Relaxed structures: Zr2GaSb3

In Zr2GaSb3, every Ga atom was replaced by Al, Cu or Pd. Each began in the structure of Zr2GaSb3, and the atoms and the lattice relaxed within its symmetry.

Zr2GaSb3 (P-4m2), relaxed in optB88-vdW (VASP):
{"group": "P-4m2", "cell": {"a": 3.966, "c": 8.756}, "sites": [["Ga", "1a", 0, 0, 0], ["Sb", "1b", 0.5, 0.5, 0], ["Sb", "2g", 0, 0.5, 0.6183], ["Zr", "2g", 0, 0.5, 0.2611]]}

Zr2GaSb3 (P-4m2), relaxed in SCAN (VASP):
{"group": "P-4m2", "cell": {"a": 3.907, "c": 8.728}, "sites": [["Ga", "1a", 0, 0, 0], ["Sb", "1b", 0.5, 0.5, 0], ["Sb", "2g", 0, 0.5, 0.614], ["Zr", "2g", 0, 0.5, 0.2599]]}

Zr2AlSb3 (P-4m2), relaxed in PBEsol (our DFT code):
{"group": "P-4m2", "cell": {"a": 3.905, "c": 8.666}, "sites": [["Al", "1a", 0, 0, 0], ["Sb", "1b", 0.5, 0.5, 0], ["Sb", "2g", 0, 0.5, 0.6173], ["Zr", "2g", 0, 0.5, 0.2624]]}

Zr2AlSb3 (P-4m2), relaxed in optB88-vdW (VASP):
{"group": "P-4m2", "cell": {"a": 3.967, "c": 8.779}, "sites": [["Al", "1a", 0, 0, 0], ["Sb", "1b", 0.5, 0.5, 0], ["Sb", "2g", 0, 0.5, 0.6192], ["Zr", "2g", 0, 0.5, 0.2626]]}

Zr2AlSb3 (P-4m2), relaxed in SCAN (VASP):
{"group": "P-4m2", "cell": {"a": 3.92, "c": 8.732}, "sites": [["Al", "1a", 0, 0, 0], ["Sb", "1b", 0.5, 0.5, 0], ["Sb", "2g", 0, 0.5, 0.6167], ["Zr", "2g", 0, 0.5, 0.2624]]}

Zr2CuSb3 (P-4m2), relaxed in optB88-vdW (VASP):
{"group": "P-4m2", "cell": {"a": 3.952, "c": 8.631}, "sites": [["Cu", "1a", 0, 0, 0], ["Sb", "1b", 0.5, 0.5, 0], ["Sb", "2g", 0, 0.5, 0.6239], ["Zr", "2g", 0, 0.5, 0.2629]]}

Zr2PdSb3 (P-4m2), relaxed in optB88-vdW (VASP):
{"group": "P-4m2", "cell": {"a": 3.982, "c": 8.631}, "sites": [["Pd", "1a", 0, 0, 0], ["Sb", "1b", 0.5, 0.5, 0], ["Sb", "2g", 0, 0.5, 0.6225], ["Zr", "2g", 0, 0.5, 0.2615]]}

Zr2PdSb3 (P-4m2), relaxed in SCAN (VASP):
{"group": "P-4m2", "cell": {"a": 3.928, "c": 8.603}, "sites": [["Pd", "1a", 0, 0, 0], ["Sb", "1b", 0.5, 0.5, 0], ["Sb", "2g", 0, 0.5, 0.6193], ["Zr", "2g", 0, 0.5, 0.261]]}
